Relaxed structures from a DFT study of these cases:
- (cyclopentadienyl)tris(dimethylamido)hafnium adsorbed on a full inhibitor layer of 3-hexyne (bound by hexyne → C6H9* + ½ H2; 3.4 per nm²), less one molecule per cell, on bare W(110)
- the reaction HfCp(NMe2)3 → Hf(C5H5)(NMe2)2* + NMe2* (HfCp(NMe2)3 = (cyclopentadienyl)tris(dimethylamido)hafnium) at a full inhibitor layer of 3-hexyne (bound by hexyne → C6H9* + ½ H2; 3.4 per nm²) on bare W(110)
- the reaction HfCp(NMe2)3 → C11H22HfN3* + H* (by C-H scission; HfCp(NMe2)3 = (cyclopentadienyl)tris(dimethylamido)hafnium) at a full inhibitor layer of 3-hexyne (bound by hexyne → C6H9* + ½ H2; 3.4 per nm²), less one molecule per cell, on bare W(110)
- (cyclopentadienyl)tris(dimethylamido)hafnium adsorbed on a full inhibitor layer of 3-hexyne (bound by hexyne → C6H9* + ½ H2; 3.4 per nm²) on bare W(110)
- the reaction HfCp(NMe2)3 → C11H22HfN3* + H* (by C-H scission; HfCp(NMe2)3 = (cyclopentadienyl)tris(dimethylamido)hafnium) at a full inhibitor layer of 3-hexyne (bound by hexyne → C6H9* + ½ H2; 3.4 per nm²) on bare W(110)

They can include metastable forms and reference structures, such as a clean host or a free molecule. Learned potentials proposed many of the starting structures, and made any amorphous part.

A slab (C41H68HfN3W84), relaxed in r2SCAN+rVV10 with the first 42 atoms held:
197
Lattice="12.9382 0 0 -5.9863 11.47 0 0 0 30" pbc="T T F"
W 3.862 0.273 6
W 11.586 0.819 6
W 6.373 1.365 6
W 1.159 1.912 6
W 8.883 2.458 6
W 3.669 3.004 6
W -1.545 3.55 6
W 6.179 4.096 6
W 0.965 4.643 6
W 8.69 5.189 6
W 3.476 5.735 6
W -1.738 6.281 6
W 5.986 6.827 6
W 0.772 7.374 6
W 8.497 7.92 6
W 3.283 8.466 6
W -1.931 9.012 6
W 5.793 9.558 6
W 0.579 10.104 6
W -4.635 10.651 6
W 3.09 11.197 6
W 0 0 8.235
W 7.724 0.546 8.235
W 2.51 1.092 8.235
W 10.235 1.639 8.235
W 5.021 2.185 8.235
W -0.193 2.731 8.235
W 7.531 3.277 8.235
W 2.317 3.823 8.235
W 10.042 4.37 8.235
W 4.828 4.916 8.235
W -0.386 5.462 8.235
W 7.338 6.008 8.235
W 2.124 6.554 8.235
W -3.09 7.101 8.235
W 4.635 7.647 8.235
W -0.579 8.193 8.235
W 7.145 8.739 8.235
W 1.931 9.285 8.235
W -3.283 9.832 8.235
W 4.441 10.378 8.235
W -0.772 10.924 8.235
W 8.517 7.916 10.448
W -4.635 10.642 10.436
W 3.851 0.291 10.477
W 11.564 0.8 10.494
W 6.364 1.362 10.47
W 1.156 1.914 10.482
W 8.882 2.438 10.462
W 3.672 3.026 10.452
W -1.542 3.556 10.472
W 6.174 4.085 10.483
W 0.972 4.652 10.49
W 8.688 5.174 10.466
W 3.473 5.739 10.462
W -1.736 6.294 10.455
W 5.991 6.823 10.483
W 0.775 7.371 10.468
W 3.304 8.472 10.511
W -1.925 9.026 10.487
W 5.813 9.561 10.463
W 0.578 10.098 10.48
W 3.072 11.188 10.481
W 2.521 1.095 12.614
W 10.035 4.372 12.601
W 7.359 6.004 12.649
W -3.099 7.069 12.64
W 7.128 8.733 12.632
W -3.303 9.84 12.646
W 0.056 0.035 12.7
W 7.73 0.538 12.662
W 10.197 1.682 12.652
W 4.983 2.186 12.731
W -0.206 2.737 12.673
W 7.542 3.283 12.664
W 2.331 3.824 12.67
W 4.838 4.941 12.664
W -0.421 5.447 12.671
W 2.159 6.584 12.732
W 4.659 7.655 12.686
W -0.584 8.18 12.663
W 1.873 9.281 12.736
W -0.763 10.974 12.748
W 4.463 10.384 12.759
C -1.591 9.544 14.105
C 9.38 0.418 14.241
C 5.829 3.54 14.168
C 0.6 3.997 14.206
C 6.615 4.724 14.24
C 1.233 5.27 14.155
C -2.369 8.36 14.189
C 6.247 10.141 14.162
C 2.865 10.56 14.217
C 5.53 8.914 14.265
C 6.81 11.234 14.927
C 5.151 2.531 14.953
C 1.792 6.317 14.976
H 2.777 8.612 15.019
C -0.863 10.46 14.951
C 2.323 9.592 15.093
H 0.1 10.046 15.199
H -0.146 2.303 15.283
H 3.366 3.665 15.279
H 1.064 7.076 15.253
H -4.183 10.413 15.341
H 12.047 0.408 15.374
H 5.81 1.798 15.408
H 10.585 1.791 15.377
H -3.323 6.856 15.398
H 8.234 2.629 15.469
C 0.255 3.3 15.512
H 7.29 6.349 15.47
H 5.059 7.231 15.482
C -2.74 7.775 15.545
C 9.748 1.098 15.553
H 8.205 4.879 15.635
C 7.181 5.262 15.556
C 5.255 8.298 15.625
H 3.695 5.602 15.714
H 3.568 0.205 15.79
H 1.592 0.624 15.832
C 3.945 2.89 15.785
H -1.616 4.341 15.823
C -4.891 11.122 15.776
H 3.282 2.038 15.926
H -0.863 6.79 15.874
H 4.326 8.722 16.014
H 1.19 3.114 16.051
C 2.767 6.031 16.088
H -3.409 8.48 16.052
C -1.544 11.124 16.111
H 10.117 0.334 16.247
C 8.627 1.908 16.191
H 7.339 8.33 16.26
C -0.725 4.054 16.393
C -1.527 7.472 16.407
H 7.797 1.28 16.518
C 1.81 9.876 16.482
H 5.107 0.347 16.631
H 3.013 6.948 16.628
H -0.967 8.38 16.631
H 1.277 10.821 16.57
C 6.343 8.492 16.675
H 4.209 3.267 16.782
C 6.428 4.919 16.834
H -0.27 4.963 16.789
H 2.351 5.327 16.822
H 5.409 5.305 16.827
H 1.154 9.079 16.842
H -5.096 10.802 16.806
H -1.876 10.382 16.853
H 6.38 3.838 16.975
H 9.01 2.459 17.055
H 6.306 9.499 17.087
H -1.034 3.439 17.242
H 2.663 9.923 17.175
H -1.82 7.001 17.348
H 6.193 7.792 17.499
H 11.971 0.65 17.64
H 6.947 5.35 17.694
H 9.475 4.666 18.01
H 1.515 3.499 18.211
H 1.044 1.803 18.354
H 9.409 0.562 18.451
C 11.623 0.366 18.624
C 1.252 2.707 18.927
H -1.951 4.976 18.875
C 10.274 0.315 19.046
H 7.881 2.989 18.968
C 9.939 4.704 19.01
H 2.149 2.527 19.54
H 0.478 5.175 19.549
H 9.442 5.514 19.565
N 0.119 3.096 19.737
N 9.822 3.44 19.707
H -5.406 11.41 19.721
C 6.453 11.462 19.721
C 8.431 3.093 19.916
C 0.364 4.404 20.328
Hf 11.322 2.214 20.351
C 4.273 11.401 20.407
H 8.336 2.149 20.461
H 7.911 3.863 20.506
C 5.613 11.194 20.821
H 1.284 4.41 20.932
H -0.462 4.703 20.979
H 3.397 11.281 21.027
H 5.93 10.9 21.81
N 11.321 2.614 22.356
H 9.524 3.68 22.501
H 0.242 1.656 22.581
C 10.316 3.292 23.142
C -0.538 2.126 23.188
H 10.746 4.142 23.696
H -0.064 2.944 23.75
H 12.056 1.383 23.926
H 9.856 2.626 23.889

A slab (C41H68HfN3W84), relaxed in r2SCAN+rVV10 with the first 42 atoms held:
197
Lattice="12.9382 0 0 -5.9863 11.47 0 0 0 30" pbc="T T F"
W 3.862 0.273 6
W 11.586 0.819 6
W 6.373 1.365 6
W 1.159 1.912 6
W 8.883 2.458 6
W 3.669 3.004 6
W -1.545 3.55 6
W 6.179 4.096 6
W 0.965 4.643 6
W 8.69 5.189 6
W 3.476 5.735 6
W -1.738 6.281 6
W 5.986 6.827 6
W 0.772 7.374 6
W 8.497 7.92 6
W 3.283 8.466 6
W -1.931 9.012 6
W 5.793 9.558 6
W 0.579 10.104 6
W -4.635 10.651 6
W 3.09 11.197 6
W 0 0 8.235
W 7.724 0.546 8.235
W 2.51 1.092 8.235
W 10.235 1.639 8.235
W 5.021 2.185 8.235
W -0.193 2.731 8.235
W 7.531 3.277 8.235
W 2.317 3.823 8.235
W 10.042 4.37 8.235
W 4.828 4.916 8.235
W -0.386 5.462 8.235
W 7.338 6.008 8.235
W 2.124 6.554 8.235
W -3.09 7.101 8.235
W 4.635 7.647 8.235
W -0.579 8.193 8.235
W 7.145 8.739 8.235
W 1.931 9.285 8.235
W -3.283 9.832 8.235
W 4.441 10.378 8.235
W -0.772 10.924 8.235
W 8.517 7.916 10.448
W -4.635 10.642 10.436
W 3.85 0.292 10.476
W 11.564 0.8 10.496
W 6.364 1.362 10.472
W 1.155 1.916 10.484
W 8.881 2.437 10.462
W 3.672 3.026 10.452
W -1.542 3.555 10.474
W 6.173 4.084 10.484
W 0.972 4.653 10.49
W 8.688 5.173 10.466
W 3.474 5.739 10.461
W -1.736 6.294 10.454
W 5.991 6.823 10.483
W 0.776 7.372 10.468
W 3.304 8.472 10.512
W -1.925 9.026 10.487
W 5.813 9.56 10.463
W 0.577 10.098 10.48
W 3.072 11.188 10.481
W 2.52 1.096 12.614
W 10.036 4.371 12.601
W 7.359 6.003 12.649
W -3.1 7.069 12.639
W 7.128 8.733 12.632
W -3.301 9.839 12.646
W 0.055 0.034 12.7
W 7.733 0.537 12.664
W 10.198 1.681 12.655
W 4.982 2.185 12.731
W -0.207 2.735 12.676
W 7.541 3.282 12.665
W 2.331 3.826 12.669
W 4.84 4.942 12.665
W -0.42 5.449 12.669
W 2.16 6.585 12.733
W 4.66 7.656 12.687
W -0.585 8.179 12.664
W 1.872 9.28 12.739
W -0.763 10.975 12.748
W 4.463 10.384 12.76
C -1.591 9.545 14.104
C 9.384 0.415 14.246
C 5.83 3.538 14.167
C 0.602 4.002 14.201
C 6.616 4.723 14.24
C 1.236 5.272 14.154
C -2.37 8.362 14.187
C 6.249 10.14 14.162
C 2.861 10.56 14.214
C 5.53 8.913 14.266
C 6.81 11.233 14.928
C 5.15 2.531 14.954
C 1.794 6.32 14.976
H 2.799 8.612 15.016
C -0.863 10.461 14.95
C 2.321 9.581 15.083
H -0.187 2.308 15.239
H 0.098 10.045 15.199
H 3.366 3.667 15.28
H 1.062 7.075 15.256
H -4.182 10.415 15.34
H 12.046 0.404 15.378
H 5.809 1.798 15.409
H 10.583 1.777 15.401
H -3.334 6.859 15.388
H 8.235 2.62 15.482
C 0.24 3.291 15.493
H 7.289 6.346 15.474
H 5.061 7.232 15.486
C -2.748 7.776 15.54
C 9.745 1.084 15.566
H 8.206 4.876 15.635
C 7.181 5.259 15.558
C 5.261 8.299 15.628
H 3.698 5.609 15.717
H 3.569 0.207 15.793
H 1.592 0.628 15.826
C 3.944 2.892 15.785
H -1.614 4.354 15.829
C -4.89 11.124 15.774
H 3.281 2.04 15.926
H -0.872 6.787 15.874
H 1.169 3.065 16.027
H -3.417 8.481 16.046
H 4.337 8.725 16.024
C 2.768 6.035 16.09
C -1.543 11.125 16.112
C 8.62 1.891 16.2
H 7.35 8.33 16.249
H 10.107 0.314 16.257
C -0.725 4.044 16.391
C -1.54 7.465 16.407
H 7.785 1.262 16.513
C 1.803 9.853 16.473
H 5.109 0.347 16.631
H 3.01 6.952 16.631
H -0.984 8.372 16.643
H 1.272 10.799 16.567
C 6.356 8.489 16.672
H 4.21 3.267 16.782
H -0.257 4.94 16.803
C 6.429 4.913 16.835
H 2.352 5.328 16.822
H 5.41 5.299 16.83
H 1.142 9.057 16.823
H -5.092 10.807 16.806
H -1.874 10.382 16.852
H 6.381 3.832 16.973
H 8.996 2.431 17.074
H 6.322 9.494 17.088
H -1.042 3.418 17.23
H 2.653 9.89 17.17
H -1.841 6.986 17.342
H 6.212 7.785 17.494
H 11.967 0.654 17.638
H 6.949 5.341 17.696
H 9.485 4.657 18.018
H 1.463 3.543 18.227
H 1.004 1.841 18.333
H 9.409 0.527 18.457
C 11.627 0.36 18.621
C 1.22 2.73 18.926
H 7.868 2.972 18.948
H -1.954 4.953 18.91
C 10.28 0.289 19.049
C 9.934 4.681 19.025
H 2.131 2.538 19.515
H 9.43 5.484 19.584
N 9.807 3.408 19.704
H 0.483 5.172 19.654
H -5.394 11.422 19.709
C 6.465 11.46 19.713
N 0.104 3.091 19.77
C 8.413 3.061 19.901
H 8.314 2.11 20.432
Hf 11.307 2.19 20.362
C 0.366 4.376 20.406
C 4.289 11.367 20.407
H 7.892 3.824 20.499
C 5.632 11.175 20.815
H 1.292 4.35 21.001
H 3.416 11.232 21.029
H -0.45 4.66 21.075
H 5.956 10.879 21.801
N 11.265 2.58 22.37
H 9.486 3.68 22.466
H 0.165 1.595 22.65
C 10.249 3.271 23.129
C -0.632 2.066 23.234
H 10.678 4.107 23.705
H -0.169 2.871 23.824
H 11.927 1.317 23.948
H 9.752 2.608 23.855

A slab (C30H45W84), relaxed in r2SCAN+rVV10 with the first 42 atoms held:
159
Lattice="12.9382 0 0 -5.9863 11.47 0 0 0 25" pbc="T T F"
W 3.862 0.273 6
W 11.586 0.819 6
W 6.373 1.365 6
W 1.159 1.912 6
W 8.883 2.458 6
W 3.669 3.004 6
W -1.545 3.55 6
W 6.179 4.096 6
W 0.965 4.643 6
W 8.69 5.189 6
W 3.476 5.735 6
W -1.738 6.281 6
W 5.986 6.827 6
W 0.772 7.374 6
W 8.497 7.92 6
W 3.283 8.466 6
W -1.931 9.012 6
W 5.793 9.558 6
W 0.579 10.104 6
W -4.635 10.651 6
W 3.09 11.197 6
W 0 0 8.235
W 7.724 0.546 8.235
W 2.51 1.092 8.235
W 10.235 1.639 8.235
W 5.021 2.185 8.235
W -0.193 2.731 8.235
W 7.531 3.277 8.235
W 2.317 3.823 8.235
W 10.042 4.37 8.235
W 4.828 4.916 8.235
W -0.386 5.462 8.235
W 7.338 6.008 8.235
W 2.124 6.554 8.235
W -3.09 7.101 8.235
W 4.635 7.647 8.235
W -0.579 8.193 8.235
W 7.145 8.739 8.235
W 1.931 9.285 8.235
W -3.283 9.832 8.235
W 4.441 10.378 8.235
W -0.772 10.924 8.235
W 8.517 7.916 10.443
W -4.638 10.645 10.435
W 3.851 0.292 10.476
W 11.562 0.8 10.496
W 6.364 1.361 10.47
W 1.156 1.917 10.484
W 8.882 2.434 10.461
W 3.672 3.026 10.453
W -1.541 3.553 10.475
W 6.173 4.084 10.483
W 0.973 4.654 10.492
W 8.688 5.172 10.462
W 3.474 5.74 10.464
W -1.734 6.293 10.453
W 5.991 6.823 10.482
W 0.777 7.374 10.473
W 3.303 8.472 10.514
W -1.924 9.025 10.485
W 5.81 9.562 10.464
W 0.578 10.099 10.479
W 3.07 11.185 10.485
W 2.519 1.098 12.615
W 10.037 4.367 12.596
W 7.359 6.003 12.644
W -3.099 7.064 12.63
W 7.125 8.735 12.621
W -3.307 9.84 12.635
W 0.06 0.038 12.705
W 7.735 0.527 12.666
W 10.203 1.678 12.662
W 4.98 2.184 12.731
W -0.204 2.736 12.679
W 7.543 3.278 12.656
W 2.331 3.826 12.675
W 4.841 4.944 12.667
W -0.419 5.445 12.671
W 2.161 6.579 12.74
W 4.657 7.657 12.688
W -0.585 8.179 12.666
W -0.767 10.971 12.742
W 1.882 9.274 12.762
W 4.463 10.386 12.769
C -1.614 9.546 14.098
C 5.838 3.537 14.161
C 0.597 3.994 14.22
C 6.636 4.713 14.227
C 1.228 5.267 14.158
C -2.383 8.359 14.174
C 6.228 10.153 14.151
C 2.834 10.582 14.225
C 9.395 0.418 14.254
C 5.552 8.904 14.259
C -0.913 10.485 14.936
C 6.819 11.212 14.937
C 5.146 2.544 14.954
C 1.777 6.321 14.978
H 2.958 8.671 15.101
C 2.325 9.548 15.074
H 1.046 7.083 15.235
H 0.042 10.085 15.213
H -0.189 2.346 15.343
H 3.381 3.713 15.255
H -3.247 6.755 15.304
H -4.181 10.363 15.318
H 12.079 0.408 15.391
H 5.792 1.806 15.417
H 10.494 1.893 15.37
H 7.525 6.274 15.399
H 8.073 2.505 15.496
C 0.244 3.335 15.546
C 7.254 5.219 15.531
C -2.788 7.736 15.502
C 9.728 1.126 15.562
H 8.215 4.702 15.638
H 4.697 7.441 15.567
C 5.427 8.251 15.627
H 3.536 0.305 15.67
C 3.95 2.944 15.78
H -1.603 4.425 15.834
H 3.675 5.634 15.766
H 6.385 7.757 15.813
C -4.93 10.974 15.824
H 3.273 2.109 15.953
H -0.83 6.986 15.97
H -3.579 8.349 15.951
H 1.525 0.455 16.087
H 1.176 3.139 16.088
C 2.731 6.053 16.113
C -1.631 11.179 16.053
C 8.533 1.815 16.207
H 10.176 0.411 16.26
C -0.71 4.149 16.406
C 1.687 9.766 16.43
H 7.771 1.098 16.512
C -1.624 7.55 16.461
H 1.15 10.706 16.528
H 5.02 0.368 16.614
H 4.316 9.859 16.559
H -0.235 5.067 16.75
H 5.465 5.512 16.739
H 2.944 6.978 16.653
H 1 8.956 16.688
H 4.226 3.349 16.763
C 6.446 5.043 16.808
H 2.311 5.347 16.842
H -1.214 8.509 16.774
C 5.111 9.163 16.806
H -5.189 10.473 16.767
H -2.054 10.462 16.77
H 6.302 3.985 17.026
H 8.845 2.381 17.088
H 5.981 9.745 17.103
H 2.465 9.767 17.203
H -1.023 3.576 17.283
H -1.935 6.998 17.351
H 6.978 5.495 17.648
H 4.794 8.57 17.667

A slab (C41H68HfN3W84), relaxed in r2SCAN+rVV10 with the first 42 atoms held:
197
Lattice="12.9382 0 0 -5.9863 11.47 0 0 0 30" pbc="T T F"
W 3.862 0.273 6
W 11.586 0.819 6
W 6.373 1.365 6
W 1.159 1.912 6
W 8.883 2.458 6
W 3.669 3.004 6
W -1.545 3.55 6
W 6.179 4.096 6
W 0.965 4.643 6
W 8.69 5.189 6
W 3.476 5.735 6
W -1.738 6.281 6
W 5.986 6.827 6
W 0.772 7.374 6
W 8.497 7.92 6
W 3.283 8.466 6
W -1.931 9.012 6
W 5.793 9.558 6
W 0.579 10.104 6
W -4.635 10.651 6
W 3.09 11.197 6
W 0 0 8.235
W 7.724 0.546 8.235
W 2.51 1.092 8.235
W 10.235 1.639 8.235
W 5.021 2.185 8.235
W -0.193 2.731 8.235
W 7.531 3.277 8.235
W 2.317 3.823 8.235
W 10.042 4.37 8.235
W 4.828 4.916 8.235
W -0.386 5.462 8.235
W 7.338 6.008 8.235
W 2.124 6.554 8.235
W -3.09 7.101 8.235
W 4.635 7.647 8.235
W -0.579 8.193 8.235
W 7.145 8.739 8.235
W 1.931 9.285 8.235
W -3.283 9.832 8.235
W 4.441 10.378 8.235
W -0.772 10.924 8.235
W 8.519 7.919 10.44
W -4.638 10.645 10.44
W 3.852 0.292 10.476
W 11.563 0.798 10.495
W 6.367 1.363 10.471
W 1.153 1.918 10.489
W 8.886 2.436 10.458
W 3.668 3.024 10.457
W -1.541 3.557 10.475
W 6.169 4.084 10.477
W 0.977 4.653 10.487
W 8.685 5.168 10.457
W 3.472 5.736 10.466
W -1.735 6.296 10.452
W 5.989 6.823 10.477
W 0.778 7.37 10.475
W 3.302 8.471 10.515
W -1.922 9.029 10.481
W 5.811 9.563 10.464
W 0.578 10.099 10.478
W 3.072 11.184 10.486
W 2.521 1.095 12.619
W 10.038 4.365 12.614
W 7.351 6.009 12.624
W -3.118 7.086 12.62
W 7.126 8.732 12.614
W -3.293 9.834 12.64
W 0.071 0.033 12.722
W 7.745 0.527 12.666
W 10.213 1.687 12.668
W 4.982 2.181 12.728
W -0.2 2.725 12.671
W 7.554 3.284 12.652
W 2.311 3.827 12.687
W 4.834 4.943 12.667
W -0.41 5.451 12.69
W 2.164 6.573 12.743
W 4.653 7.661 12.688
W -0.575 8.193 12.656
W -0.762 10.979 12.738
W 1.888 9.276 12.761
W 4.472 10.387 12.775
H -2.045 5.563 13.795
C 5.868 3.522 14.143
C -1.6 9.547 14.084
C 0.54 4.031 14.236
C 6.624 4.726 14.206
C 1.274 5.256 14.167
C -2.363 8.352 14.182
C 6.206 10.153 14.151
C 2.82 10.591 14.21
C 9.415 0.414 14.259
C 5.571 8.88 14.264
C -0.889 10.475 14.927
C 5.21 2.524 14.952
C 1.804 6.317 14.988
C 6.883 11.131 14.973
H 2.988 8.69 15.11
C 2.332 9.552 15.074
H 0.072 10.071 15.182
H -4.125 10.22 15.22
H 3.391 3.597 15.298
H 1.074 7.074 15.26
H 5.87 1.775 15.376
H -0.962 3.044 15.384
H 7.534 6.258 15.4
H -3.302 6.889 15.441
H 12.218 0.38 15.467
H 10.517 1.78 15.504
C 7.252 5.203 15.51
C 9.716 1.039 15.617
H 8.151 2.519 15.565
C -0.031 3.586 15.582
H 8.203 4.666 15.583
H 4.913 7.332 15.589
C -2.686 7.787 15.56
C 5.535 8.227 15.642
H 3.506 0.189 15.732
H 3.702 5.582 15.713
H 1.324 1.946 15.766
C 4.044 2.895 15.821
H -0.858 6.68 15.847
H 6.552 7.862 15.821
C -4.911 10.664 15.835
H 3.446 2.026 16.067
H -0.314 4.492 16.138
C 2.801 6.066 16.088
H -3.306 8.513 16.096
C -1.596 11.131 16.075
C 8.501 1.725 16.228
H 10.102 0.266 16.291
H 1.518 0.015 16.398
H 7.678 1.026 16.363
C 0.883 2.703 16.413
C -1.433 7.458 16.354
H -0.798 8.339 16.447
C 1.715 9.775 16.442
H 10.341 4.326 16.473
H 1.091 10.661 16.527
H 5.032 0.375 16.595
H 3.085 7.008 16.563
H 4.254 9.706 16.554
H 7.724 9.9 16.565
H 1.118 8.912 16.75
H 4.338 3.364 16.772
C 6.471 4.996 16.798
H 5.489 5.468 16.765
C 5.109 9.096 16.82
H -1.924 10.388 16.821
H 1.69 3.269 16.876
H 2.387 5.421 16.878
H 6.33 3.932 16.989
H 5.903 9.768 17.142
H 0.325 2.184 17.198
H 8.735 2.166 17.203
H 9.294 5.69 17.201
H 2.504 9.883 17.198
C 9.931 4.829 17.344
H -1.671 7.095 17.358
H 7.026 5.42 17.639
H 4.828 8.47 17.673
H 10.865 2.527 17.946
H 7.671 7.771 17.873
H -3.615 7.847 18.487
H -0.825 3.58 18.622
N 10.181 4.423 18.569
C 11.068 3.273 18.718
C 8.272 7.818 18.793
H 5.931 6.62 19.217
H 8.04 8.774 19.286
H 7.617 3.87 19.517
H 10.924 2.818 19.699
N 7.998 6.681 19.654
H -1.397 7.85 19.659
H -0.228 5.473 20.047
C 6.61 6.674 20.078
H 7.983 2.323 20.288
Hf 9.52 5.514 20.307
C 7.695 3.364 20.489
C -1.576 7.189 20.495
H 6.362 7.59 20.632
H 6.408 5.821 20.727
C -0.959 5.928 20.699
H 6.689 3.362 20.929
N 8.66 4.029 21.362
C -2.456 7.428 21.574
H -3.082 8.299 21.7
C -1.458 5.388 21.903
H -1.198 4.429 22.324
C -2.396 6.309 22.44
H 9.029 2.322 22.542
C 8.744 3.379 22.646
H 7.778 3.402 23.168
H 9.482 3.868 23.281
H -2.962 6.186 23.351

A slab (C41H68HfN3W84), relaxed in r2SCAN+rVV10 with the first 42 atoms held:
197
Lattice="12.9382 0 0 -5.9863 11.47 0 0 0 30" pbc="T T F"
W 3.862 0.273 6
W 11.586 0.819 6
W 6.373 1.365 6
W 1.159 1.912 6
W 8.883 2.458 6
W 3.669 3.004 6
W -1.545 3.55 6
W 6.179 4.096 6
W 0.965 4.643 6
W 8.69 5.189 6
W 3.476 5.735 6
W -1.738 6.281 6
W 5.986 6.827 6
W 0.772 7.374 6
W 8.497 7.92 6
W 3.283 8.466 6
W -1.931 9.012 6
W 5.793 9.558 6
W 0.579 10.104 6
W -4.635 10.651 6
W 3.09 11.197 6
W 0 0 8.235
W 7.724 0.546 8.235
W 2.51 1.092 8.235
W 10.235 1.639 8.235
W 5.021 2.185 8.235
W -0.193 2.731 8.235
W 7.531 3.277 8.235
W 2.317 3.823 8.235
W 10.042 4.37 8.235
W 4.828 4.916 8.235
W -0.386 5.462 8.235
W 7.338 6.008 8.235
W 2.124 6.554 8.235
W -3.09 7.101 8.235
W 4.635 7.647 8.235
W -0.579 8.193 8.235
W 7.145 8.739 8.235
W 1.931 9.285 8.235
W -3.283 9.832 8.235
W 4.441 10.378 8.235
W -0.772 10.924 8.235
W 3.673 3.027 10.45
W 8.518 7.918 10.445
W -4.634 10.642 10.434
W 3.852 0.293 10.476
W 11.564 0.8 10.493
W 6.367 1.363 10.473
W 1.155 1.916 10.482
W 8.884 2.439 10.463
W -1.541 3.554 10.477
W 6.173 4.085 10.481
W 0.974 4.653 10.486
W 8.686 5.17 10.464
W 3.473 5.74 10.461
W -1.738 6.295 10.459
W 5.99 6.824 10.481
W 0.775 7.37 10.473
W 3.303 8.471 10.513
W -1.923 9.029 10.484
W 5.813 9.561 10.463
W 0.577 10.098 10.48
W 3.073 11.189 10.485
W 2.52 1.095 12.61
W 10.032 4.365 12.619
W 7.35 6.003 12.638
W -3.119 7.093 12.635
W 7.133 8.733 12.628
W -3.292 9.84 12.646
W 0.052 0.033 12.698
W 7.74 0.536 12.667
W 10.201 1.687 12.663
W 4.984 2.187 12.729
W -0.202 2.726 12.671
W 7.545 3.289 12.668
W 2.322 3.831 12.661
W 4.836 4.943 12.664
W -0.408 5.449 12.696
W 2.161 6.58 12.738
W 4.657 7.662 12.685
W -0.578 8.197 12.659
W 1.879 9.282 12.743
W -0.761 10.985 12.747
W 4.467 10.382 12.761
H -2.077 5.62 13.764
C -1.569 9.55 14.106
C 5.825 3.541 14.166
C 0.628 3.994 14.204
C 6.611 4.727 14.239
C 1.248 5.274 14.172
C -2.376 8.385 14.191
C 6.259 10.137 14.16
C 2.852 10.57 14.212
C 9.405 0.413 14.259
C 5.538 8.908 14.268
C 5.155 2.523 14.949
C 6.811 11.237 14.925
C 1.829 6.309 14.99
H 2.863 8.621 15.015
C -0.841 10.462 14.954
C 2.334 9.563 15.074
H -0.154 2.292 15.241
H 0.135 10.061 15.171
H 3.343 3.614 15.282
H 1.12 7.079 15.285
H 12.042 0.395 15.388
H 5.82 1.792 15.397
H -4.191 10.403 15.352
H 10.559 1.753 15.496
C 0.261 3.278 15.495
H 7.277 6.345 15.482
H -3.384 6.958 15.457
H 5.114 7.229 15.505
C 9.727 1.045 15.611
H 8.27 2.632 15.566
H 8.202 4.879 15.633
C 7.175 5.257 15.56
C -2.702 7.811 15.562
C 5.301 8.298 15.639
H 3.755 5.592 15.653
H -0.877 6.695 15.66
H 1.623 0.641 15.757
C 3.944 2.855 15.784
H -1.609 4.306 15.84
C -4.879 11.146 15.76
H 3.556 0.099 15.896
H 3.309 1.982 15.923
H 1.194 3.062 16.029
C 2.836 6.006 16.067
H -3.25 8.569 16.137
H 4.379 8.714 16.052
C 8.557 1.806 16.22
H 7.403 8.354 16.211
C -1.497 11.085 16.153
H 10.073 0.26 16.296
H 7.681 1.169 16.346
C -1.445 7.379 16.293
C -0.715 4.011 16.398
H -0.807 8.241 16.502
C 1.814 9.797 16.473
H 5.133 0.355 16.633
H 3.094 6.913 16.619
H 1.265 10.728 16.6
C 6.418 8.503 16.658
H 4.203 3.236 16.783
H -0.265 4.914 16.816
C 6.423 4.9 16.836
H 2.453 5.273 16.791
H 5.393 5.259 16.816
H 1.167 8.98 16.804
H -5.073 10.889 16.811
H -1.722 10.32 16.914
H 6.401 3.82 16.984
H 6.389 9.512 17.066
H 8.83 2.212 17.199
H -1.023 3.365 17.224
H -1.673 6.864 17.229
H 2.661 9.83 17.174
H 6.303 7.798 17.486
H 6.921 5.355 17.695
H 9.494 4.594 17.774
H 9.058 6.988 17.977
H 1.367 3.041 18.26
H 1.182 6.95 18.543
H 1.598 4.737 18.703
C 9.609 4.571 18.866
H -1.031 8.389 18.919
H 10.272 3.727 19.098
C 1.359 3.752 19.091
C 9.261 6.925 19.055
H 8.626 4.345 19.305
N -2.791 5.828 19.369
H -3.253 7.876 19.379
C 0.698 7.124 19.495
H 0.062 1.661 19.576
H 8.29 6.798 19.556
C -0.467 7.896 19.695
H 2.141 3.457 19.8
N 0.057 3.753 19.76
C -0.442 2.541 19.966
Hf -1.071 5.514 20.375
H 11.584 2.431 20.536
C 1.124 6.643 20.762
H 1.99 6.026 20.949
C -0.774 7.885 21.075
H -1.619 8.368 21.544
H 9.055 4.984 21.731
C 0.215 7.115 21.739
N -1.843 4.63 22.034
C 9.724 4.584 22.493
H 9.415 3.553 22.719
H 0.098 4.122 22.677
H 0.259 6.918 22.799
C -0.935 4.105 23.035
H -1.174 3.061 23.281
H 9.583 5.17 23.414
H -0.978 4.681 23.973
